Relaxed surfaces of MoGeO5 (P4/n)

Miller indices refer to the conventional cell with roughly a = 6.2 Å, c = 4.3 Å. A slab's termination, or an adsorbate's site, needn't be the most stable one. Unless it was free, the lattice is the bulk crystal's, which may come from another functional.

A (001) slab (6 Ge, 6 Mo and 30 O atoms), relaxed in r2SCAN:
42
Lattice="6.3773 0 0 0 6.3773 0 0 0 29.2668" pbc="T T F"
O 1.594 1.594 7.24
Mo 1.594 1.594 8.899
O 3.421 1.196 9.274
O 6.145 1.993 9.274
O 1.993 3.421 9.274
O 1.196 6.145 9.274
Ge 4.783 1.594 10.265
Ge 1.594 4.783 10.265
O 5.155 0.199 11.258
O 4.411 2.989 11.258
O 0.199 4.411 11.258
O 2.989 5.155 11.258
O 1.594 1.594 11.574
Mo 4.783 4.783 11.706
Mo 1.594 1.594 13.266
O 4.783 4.783 13.404
O 3.413 1.22 13.628
O 6.153 1.969 13.628
O 1.969 3.413 13.628
O 1.22 6.153 13.628
Ge 4.783 1.594 14.633
Ge 1.594 4.783 14.633
O 5.158 0.225 15.639
O 4.408 2.964 15.639
O 0.225 4.408 15.639
O 2.964 5.158 15.639
O 1.594 1.594 15.863
Mo 4.783 4.783 16.001
Mo 1.594 1.594 17.561
O 4.783 4.783 17.693
O 3.388 1.223 18.009
O 6.178 1.966 18.009
O 1.966 3.388 18.009
O 1.223 6.178 18.009
Ge 4.783 1.594 19.002
Ge 1.594 4.783 19.002
O 5.181 0.232 19.993
O 4.385 2.956 19.993
O 0.232 4.385 19.993
O 2.956 5.181 19.993
Mo 4.783 4.783 20.368
O 4.783 4.783 22.027

A (211) slab (10 Ge, 10 Mo and 50 O atoms), relaxed in r2SCAN with the first 26 atoms held:
70
Lattice="7.6848 0 0 2.8997 9.5561 0 0 0 26.4116" pbc="T T F"
Ge 3.027 4.096 11.425
O 1.33 3.884 11.75
O 2.695 8.756 11.834
O 6.36 4.659 11.93
O 7.191 2.016 11.997
O 3.9 2.722 12.039
O 5.435 7.406 11.955
O 4.731 0.079 12.107
O 8.556 6.888 12.082
O 3.611 5.538 12.203
O 2.077 0.854 12.287
Ge 0.38 0.643 12.612
Mo 3.783 1.129 13.048
Mo 4.916 6.259 13.363
Ge 8.319 6.746 13.799
O 6.623 6.534 14.125
O 5.088 1.85 14.209
O 7.828 0.5 14.33
O 3.968 7.309 14.304
O 4.799 4.666 14.372
O 9.193 5.372 14.414
O 2.339 2.729 14.482
O 6.164 9.538 14.456
O 8.904 8.188 14.577
O 7.369 3.504 14.661
Ge 5.673 3.293 14.987
O 2.122 0.357 6.858
O 3.504 6.483 7.234
O 2.094 4.115 7.279
O 4.919 4.143 7.264
O 7.265 2.2 7.608
Mo 3.802 5.076 8.119
O 4.453 1.135 8.183
Ge 8.579 3.301 8.153
Mo 2.707 0.611 8.394
Ge 6.096 1.536 8.764
O 1.744 1.948 9.108
O 7.909 4.318 9.424
O 5.121 5.904 9.414
O 5.121 8.768 9.427
O 9.381 9.549 9.496
O 3.158 4.132 9.722
O 2.385 6.91 9.812
O 7.423 7.663 9.885
O 5.937 2.765 9.974
Ge 5.741 7.263 10.221
Mo 9.121 8.011 10.636
Mo 7.301 3.586 11.04
Mo 1.398 3.802 15.371
Mo 10.162 8.934 15.775
Ge 2.958 0.125 16.19
O 2.762 4.624 16.438
O 4.176 9.282 16.526
O 6.315 0.478 16.599
O 5.541 3.257 16.689
O 9.903 7.396 16.916
O 3.578 1.484 16.998
O 8.475 3.07 16.988
O 6.477 8.176 16.984
O 6.955 5.44 17.304
Ge 2.603 5.853 17.648
Mo 5.993 6.778 18.018
O 4.246 6.254 18.229
Mo 4.897 2.313 18.293
Ge 7.805 4.087 18.259
O 9.119 5.188 18.804
O 3.78 3.246 19.148
O 6.606 3.274 19.133
O 5.195 0.906 19.177
O 6.577 7.031 19.554

A (120) slab (8 Ge, 8 Mo and 40 O atoms), relaxed in r2SCAN:
56
Lattice="4.2879 0 0 0 14.2601 0 0 0 25.4991" pbc="T T F"
O 0.948 5.773 6.482
O 3.317 12.998 6.543
Ge 1.726 4.974 7.653
O 1.134 13.832 7.98
Mo 3.71 13.793 7.962
O 3.227 1.35 8.067
O 1.278 3.333 8.106
O 1.008 8.461 8.111
O 3.033 5.414 8.754
Ge 2.2 2.264 9.134
Mo 0.606 9.383 9.448
O 3.182 9.46 9.447
O 1.135 11.192 9.481
O 3.293 12.961 9.578
O 1.225 1.261 10.181
O 3.174 3.24 10.214
O 0.9 5.118 10.492
Mo 3.483 5.065 10.556
Ge 2.164 12.09 10.56
O 3.093 6.848 11.006
O 0.987 8.668 11.116
O 1.226 13.229 11.49
O 3.034 11.122 11.725
Mo 0.881 0.75 11.975
O 3.471 0.743 11.982
Ge 2.106 7.777 12.097
O 1.221 2.554 12.449
O 3.13 4.661 12.371
O 3.067 8.854 13.05
O 1.158 6.747 13.128
Ge 2.182 3.631 13.402
O 0.817 10.665 13.518
Mo 3.407 10.658 13.524
O 1.254 0.286 13.774
O 3.062 12.439 14.009
O 3.301 2.74 14.383
O 1.195 4.56 14.493
Mo 0.805 6.343 14.943
Ge 2.124 13.578 14.939
O 3.388 6.29 15.007
O 1.114 8.169 15.286
O 3.063 10.147 15.318
O 0.995 12.707 15.921
O 3.153 0.217 16.018
O 1.106 1.949 16.052
Mo 3.682 2.025 16.051
Ge 2.088 9.144 16.365
O 1.255 5.994 16.745
O 3.28 2.948 17.388
O 3.01 8.076 17.393
O 1.061 10.058 17.432
O 3.154 11.836 17.519
Mo 0.578 11.875 17.537
Ge 2.561 6.434 17.846
O 3.34 5.635 19.017
O 0.971 12.67 18.956

A (102) slab (12 Ge, 12 Mo and 60 O atoms), relaxed in r2SCAN:
84
Lattice="6.3773 0 0 0 13.4561 0 0 0 29.5172" pbc="T T F"
O 1.55 12.816 7.062
O 1.891 1.703 8.645
Mo 1.513 13.292 8.652
O 6.061 0.313 8.879
O 3.329 13.01 9.192
O 1.598 6.924 9.301
O 5.023 5.255 9.637
O 1.112 11.757 9.697
Ge 4.679 0.376 9.927
Ge 1.8 2.662 10.097
O 2.833 4.011 10.308
O 4.162 1.963 10.356
O 0.151 3.163 10.366
Mo 4.802 3.909 10.613
O 2.025 9.304 10.666
Mo 1.588 7.465 10.867
O 6.145 8.01 11.066
Ge 1.579 10.904 11.131
O 1.682 1.243 11.363
O 3.403 7.203 11.376
O 5.131 12.901 11.377
O 1.143 5.875 11.835
O 2.956 11.648 11.923
Ge 4.779 7.938 12.121
O 0.188 10.917 12.203
O 4.816 4.43 12.279
Mo 4.764 11.428 12.455
O 4.383 9.594 12.587
O 1.953 3.358 12.943
Mo 1.615 1.559 13.12
O 6.169 1.939 13.313
Ge 1.562 5.049 13.28
O 1.592 8.228 13.424
O 3.426 1.298 13.517
O 5.176 7.005 13.548
O 1.277 13.311 13.806
O 2.962 5.669 14.084
O 4.777 12.042 14.06
Ge 4.777 2.014 14.364
O 0.232 4.935 14.385
Mo 4.786 5.435 14.5
O 1.983 10.654 14.602
O 4.394 3.59 14.915
Mo 1.592 8.808 15.017
O 6.145 9.308 15.133
Ge 1.6 12.23 15.154
O 3.415 8.574 15.433
O 1.601 2.201 15.458
O 5.101 0.933 15.711
O 1.201 7.238 15.969
O 2.951 12.945 16
O 4.785 6.015 16.093
Ge 4.815 9.195 16.237
O 0.209 12.304 16.204
Mo 4.762 12.685 16.398
O 4.424 10.885 16.575
O 1.995 4.65 16.93
Mo 1.614 2.816 17.062
O 1.561 9.813 17.238
O 6.19 3.327 17.314
Ge 1.598 6.305 17.396
O 3.421 2.596 17.594
O 5.235 8.368 17.683
O 1.247 1.343 18.14
O 2.975 7.04 18.141
O 4.696 13.001 18.154
Ge 4.798 3.339 18.386
O 0.232 6.233 18.452
Mo 4.789 6.779 18.65
O 4.352 4.939 18.851
Mo 1.576 10.335 18.904
O 3.544 10.232 19.209
O 6.226 11.081 19.151
O 2.215 12.281 19.161
Ge 4.577 11.581 19.421
Ge 1.698 0.411 19.59
O 5.266 2.487 19.82
O 1.355 8.988 19.88
O 4.779 7.32 20.216
O 3.048 1.233 20.325
O 0.316 0.474 20.639
Mo 4.865 0.952 20.865
O 4.487 12.541 20.873
O 4.828 1.427 22.455
